Relaxed structures from a DFT study of the reaction AsH3(g) + H* → AsH2* + H2(g) (exchange with a surface group; the molecule's H atom bonds to the surface group's H atom, and the rest of the molecule stays on the surface) at a surface P atom on H-covered InP(001)-2×2

They can include metastable forms and reference structures, such as a clean host or a free molecule. Learned potentials proposed many of the starting structures, and made any amorphous part.

A slab (H16In24P32), relaxed in r2SCAN+rVV10 with the first 28 atoms held:
72
Lattice="11.7716 0 0 0 11.7716 0 0 0 30" pbc="T T F"
H 0.703 0.703 6
H 6.588 0.703 6
H 2.24 2.24 6
H 8.126 2.24 6
H 5.183 5.183 6
H 11.069 5.183 6
H 0.703 6.588 6
H 6.588 6.588 6
H 2.24 8.126 6
H 8.126 8.126 6
H 5.183 11.069 6
H 11.069 11.069 6
P 1.472 1.472 6.929
P 7.357 1.472 6.929
P 4.414 4.414 6.929
P 10.3 4.414 6.929
P 1.472 7.357 6.929
P 7.357 7.357 6.929
P 4.414 10.3 6.929
P 10.3 10.3 6.929
In 2.943 0 8.4
In 8.829 0 8.4
In 0 2.943 8.4
In 5.886 2.943 8.4
In 2.943 5.886 8.4
In 8.829 5.886 8.4
In 0 8.829 8.4
In 5.886 8.829 8.4
P 4.467 1.451 9.881
P 10.238 1.562 9.877
P 7.452 4.347 9.862
P 1.449 4.47 9.867
P 10.352 7.337 9.88
P 4.352 7.448 9.877
P 1.565 10.233 9.862
P 7.335 10.354 9.867
In 0.038 0.023 11.139
In 5.925 5.908 11.137
In 3 3.014 11.211
In 8.884 8.899 11.213
In 5.931 0.028 11.49
In 8.888 3.018 11.534
In 0.046 5.916 11.49
In 3.002 8.904 11.535
P 1.506 1.504 12.541
P 7.392 7.388 12.543
P 4.478 4.473 12.584
P 10.362 10.36 12.586
P 7.403 1.515 13.065
P 10.36 4.471 13.096
P 1.518 7.403 13.066
P 4.473 10.355 13.098
In 2.914 0.304 14.277
In 0.119 2.725 14.277
In 5.69 3.054 14.29
In 3.242 5.875 14.289
In 8.801 6.189 14.277
In 6.007 8.613 14.278
In 11.576 8.94 14.29
In 9.126 11.762 14.291
P 2.272 3.707 15.443
P 8.159 9.592 15.444
P 6.654 5.217 15.462
P 0.767 11.101 15.462
P 10.979 0.894 15.825
P 3.831 2.146 15.807
P 5.094 6.781 15.825
P 9.719 8.03 15.809
H 1.928 4.036 16.776
H 6.994 4.895 16.798
H 7.811 9.919 16.776
H 1.105 10.775 16.797

A slab (AsH19In24P32), relaxed in r2SCAN+rVV10 with the first 28 atoms held:
76
Lattice="11.7716 0 0 0 11.7716 0 0 0 30" pbc="T T F"
H 0.703 0.703 6
H 6.588 0.703 6
H 2.24 2.24 6
H 8.126 2.24 6
H 5.183 5.183 6
H 11.069 5.183 6
H 0.703 6.588 6
H 6.588 6.588 6
H 2.24 8.126 6
H 8.126 8.126 6
H 5.183 11.069 6
H 11.069 11.069 6
P 1.472 1.472 6.929
P 7.357 1.472 6.929
P 4.414 4.414 6.929
P 10.3 4.414 6.929
P 1.472 7.357 6.929
P 7.357 7.357 6.929
P 4.414 10.3 6.929
P 10.3 10.3 6.929
In 2.943 0 8.4
In 8.829 0 8.4
In 0 2.943 8.4
In 5.886 2.943 8.4
In 2.943 5.886 8.4
In 8.829 5.886 8.4
In 0 8.829 8.4
In 5.886 8.829 8.4
P 4.467 1.451 9.88
P 10.235 1.563 9.878
P 7.449 4.348 9.864
P 1.452 4.464 9.865
P 10.35 7.338 9.878
P 4.35 7.45 9.876
P 1.565 10.234 9.861
P 7.337 10.352 9.869
In 0.036 0.022 11.138
In 5.92 5.907 11.14
In 3.002 3.015 11.217
In 8.889 8.901 11.218
In 5.929 0.026 11.485
In 8.886 3.02 11.535
In 0.047 5.916 11.477
In 2.999 8.903 11.531
P 1.507 1.502 12.54
P 7.393 7.388 12.54
P 4.466 4.483 12.594
P 10.376 10.348 12.594
P 7.399 1.513 13.06
P 10.363 4.476 13.09
P 1.516 7.399 13.052
P 4.47 10.355 13.096
In 2.908 0.299 14.28
In 0.121 2.733 14.27
In 5.684 3.05 14.284
In 3.225 5.887 14.307
In 8.806 6.191 14.274
In 6.007 8.614 14.273
In 11.59 8.924 14.309
In 9.126 11.76 14.278
P 2.272 3.706 15.45
P 8.157 9.596 15.441
P 6.665 5.204 15.455
P 0.755 11.113 15.47
P 10.966 0.907 15.813
P 3.83 2.14 15.808
P 5.11 6.77 15.817
P 9.713 8.032 15.814
H 1.926 4.021 16.786
H 7.002 4.886 16.792
H 7.815 9.922 16.775
H 1.093 10.831 16.815
As 1.892 7.754 17.262
H 2.856 8.916 17.385
H 0.871 8.402 18.176
H 2.559 6.995 18.388

A slab (AsH19In24P32), relaxed in r2SCAN+rVV10 with the first 28 atoms held:
76
Lattice="11.7716 0 0 0 11.7716 0 0 0 30" pbc="T T F"
H 0.703 0.703 6
H 6.588 0.703 6
H 2.24 2.24 6
H 8.126 2.24 6
H 5.183 5.183 6
H 11.069 5.183 6
H 0.703 6.588 6
H 6.588 6.588 6
H 2.24 8.126 6
H 8.126 8.126 6
H 5.183 11.069 6
H 11.069 11.069 6
P 1.472 1.472 6.929
P 7.357 1.472 6.929
P 4.414 4.414 6.929
P 10.3 4.414 6.929
P 1.472 7.357 6.929
P 7.357 7.357 6.929
P 4.414 10.3 6.929
P 10.3 10.3 6.929
In 2.943 0 8.4
In 8.829 0 8.4
In 0 2.943 8.4
In 5.886 2.943 8.4
In 2.943 5.886 8.4
In 8.829 5.886 8.4
In 0 8.829 8.4
In 5.886 8.829 8.4
P 4.468 1.451 9.88
P 10.234 1.565 9.875
P 7.45 4.347 9.862
P 1.452 4.466 9.866
P 10.351 7.339 9.879
P 4.349 7.451 9.877
P 1.566 10.232 9.863
P 7.337 10.352 9.868
In 0.036 0.024 11.133
In 5.923 5.911 11.136
In 3.002 3.012 11.215
In 8.885 8.898 11.219
In 5.934 0.028 11.487
In 8.887 3.021 11.536
In 0.045 5.913 11.48
In 3.002 8.906 11.538
P 1.507 1.501 12.538
P 7.397 7.383 12.545
P 4.477 4.476 12.585
P 10.36 10.365 12.586
P 7.403 1.517 13.067
P 10.362 4.473 13.089
P 1.514 7.4 13.061
P 4.477 10.358 13.097
In 2.916 0.305 14.275
In 0.124 2.732 14.271
In 5.69 3.054 14.291
In 3.237 5.878 14.287
In 8.8 6.18 14.289
In 6.008 8.612 14.274
In 11.575 8.938 14.285
In 9.126 11.766 14.295
P 2.271 3.709 15.445
P 8.161 9.592 15.446
P 6.645 5.219 15.466
P 0.771 11.099 15.459
P 10.986 0.895 15.819
P 3.829 2.146 15.806
P 5.086 6.784 15.819
P 9.721 8.03 15.808
H 10.005 4.261 16.26
H 1.923 4.026 16.779
H 6.98 4.9 16.803
H 7.818 9.91 16.782
H 1.107 10.782 16.797
H 9.136 3.04 17.832
As 10.244 4.073 17.755
H 9.289 5.212 18.076

A slab (AsH19In24P32), relaxed in r2SCAN+rVV10 with the first 28 atoms held:
76
Lattice="11.7716 0 0 0 11.7716 0 0 0 30" pbc="T T F"
H 0.703 0.703 6
H 6.588 0.703 6
H 2.24 2.24 6
H 8.126 2.24 6
H 5.183 5.183 6
H 11.069 5.183 6
H 0.703 6.588 6
H 6.588 6.588 6
H 2.24 8.126 6
H 8.126 8.126 6
H 5.183 11.069 6
H 11.069 11.069 6
P 1.472 1.472 6.929
P 7.357 1.472 6.929
P 4.414 4.414 6.929
P 10.3 4.414 6.929
P 1.472 7.357 6.929
P 7.357 7.357 6.929
P 4.414 10.3 6.929
P 10.3 10.3 6.929
In 2.943 0 8.4
In 8.829 0 8.4
In 0 2.943 8.4
In 5.886 2.943 8.4
In 2.943 5.886 8.4
In 8.829 5.886 8.4
In 0 8.829 8.4
In 5.886 8.829 8.4
P 4.468 1.451 9.881
P 10.234 1.565 9.876
P 7.45 4.348 9.863
P 1.452 4.466 9.867
P 10.354 7.337 9.88
P 4.349 7.45 9.877
P 1.567 10.23 9.862
P 7.335 10.355 9.866
In 0.037 0.021 11.13
In 5.921 5.909 11.137
In 3.001 3.014 11.216
In 8.886 8.901 11.212
In 5.931 0.028 11.489
In 8.884 3.019 11.536
In 0.049 5.914 11.485
In 3.003 8.906 11.539
P 1.509 1.496 12.535
P 7.391 7.392 12.536
P 4.475 4.475 12.59
P 10.362 10.362 12.583
P 7.399 1.515 13.067
P 10.36 4.472 13.089
P 1.519 7.4 13.066
P 4.475 10.358 13.101
In 2.913 0.305 14.281
In 0.116 2.723 14.261
In 5.689 3.055 14.298
In 3.244 5.879 14.297
In 8.804 6.192 14.267
In 6.01 8.613 14.278
In 11.576 8.939 14.286
In 9.126 11.764 14.288
P 2.259 3.708 15.43
P 8.162 9.593 15.442
P 6.669 5.213 15.452
P 0.765 11.103 15.461
P 10.978 0.899 15.818
P 3.821 2.153 15.813
P 5.108 6.774 15.826
P 9.719 8.029 15.803
H 1.889 4.018 16.76
H 7.007 4.891 16.787
H 7.821 9.914 16.778
H 1.099 10.784 16.799
H 3.393 4.781 18.314
As 4.751 4.633 18.966
H 4.559 5.912 19.759
H 4.176 3.788 20.09

A slab (AsH17In24P32), relaxed in r2SCAN+rVV10 with the first 28 atoms held:
74
Lattice="11.7716 0 0 0 11.7716 0 0 0 30" pbc="T T F"
H 0.703 0.703 6
H 6.588 0.703 6
H 2.24 2.24 6
H 8.126 2.24 6
H 5.183 5.183 6
H 11.069 5.183 6
H 0.703 6.588 6
H 6.588 6.588 6
H 2.24 8.126 6
H 8.126 8.126 6
H 5.183 11.069 6
H 11.069 11.069 6
P 1.472 1.472 6.929
P 7.357 1.472 6.929
P 4.414 4.414 6.929
P 10.3 4.414 6.929
P 1.472 7.357 6.929
P 7.357 7.357 6.929
P 4.414 10.3 6.929
P 10.3 10.3 6.929
In 2.943 0 8.4
In 8.829 0 8.4
In 0 2.943 8.4
In 5.886 2.943 8.4
In 2.943 5.886 8.4
In 8.829 5.886 8.4
In 0 8.829 8.4
In 5.886 8.829 8.4
P 4.462 1.455 9.874
P 10.229 1.571 9.875
P 7.445 4.353 9.868
P 1.45 4.465 9.87
P 10.35 7.339 9.874
P 4.352 7.447 9.877
P 1.569 10.23 9.863
P 7.338 10.353 9.87
In 0.033 0.028 11.109
In 3.023 3.033 11.218
In 5.92 5.914 11.165
In 8.868 8.876 11.219
In 5.922 0.035 11.476
In 8.885 3.023 11.539
In 0.038 5.919 11.48
In 3.005 8.901 11.538
P 1.53 1.482 12.521
P 4.492 4.466 12.613
P 7.405 7.37 12.57
P 10.382 10.341 12.567
P 7.354 1.554 13.059
P 10.325 4.513 13.096
P 1.528 7.379 13.059
P 4.497 10.343 13.091
In 3.007 0.345 14.248
In 0.242 2.902 14.154
In 8.934 11.639 14.162
In 3.313 5.925 14.317
In 5.957 8.536 14.302
In 11.535 8.851 14.261
In 5.799 3.23 14.412
In 8.627 6.078 14.401
P 11.025 0.831 15.439
P 0.845 11.027 15.392
P 2.319 3.733 15.461
P 8.13 9.545 15.46
P 3.86 2.161 15.805
P 9.702 8.006 15.807
P 6.746 5.125 15.869
P 5.153 6.719 15.909
H 1.887 4.001 16.782
H 7.838 9.96 16.782
H 1.021 10.866 16.79
H 9.715 2.3 17.438
As 10.813 1.283 17.713
H 9.791 0.179 17.949
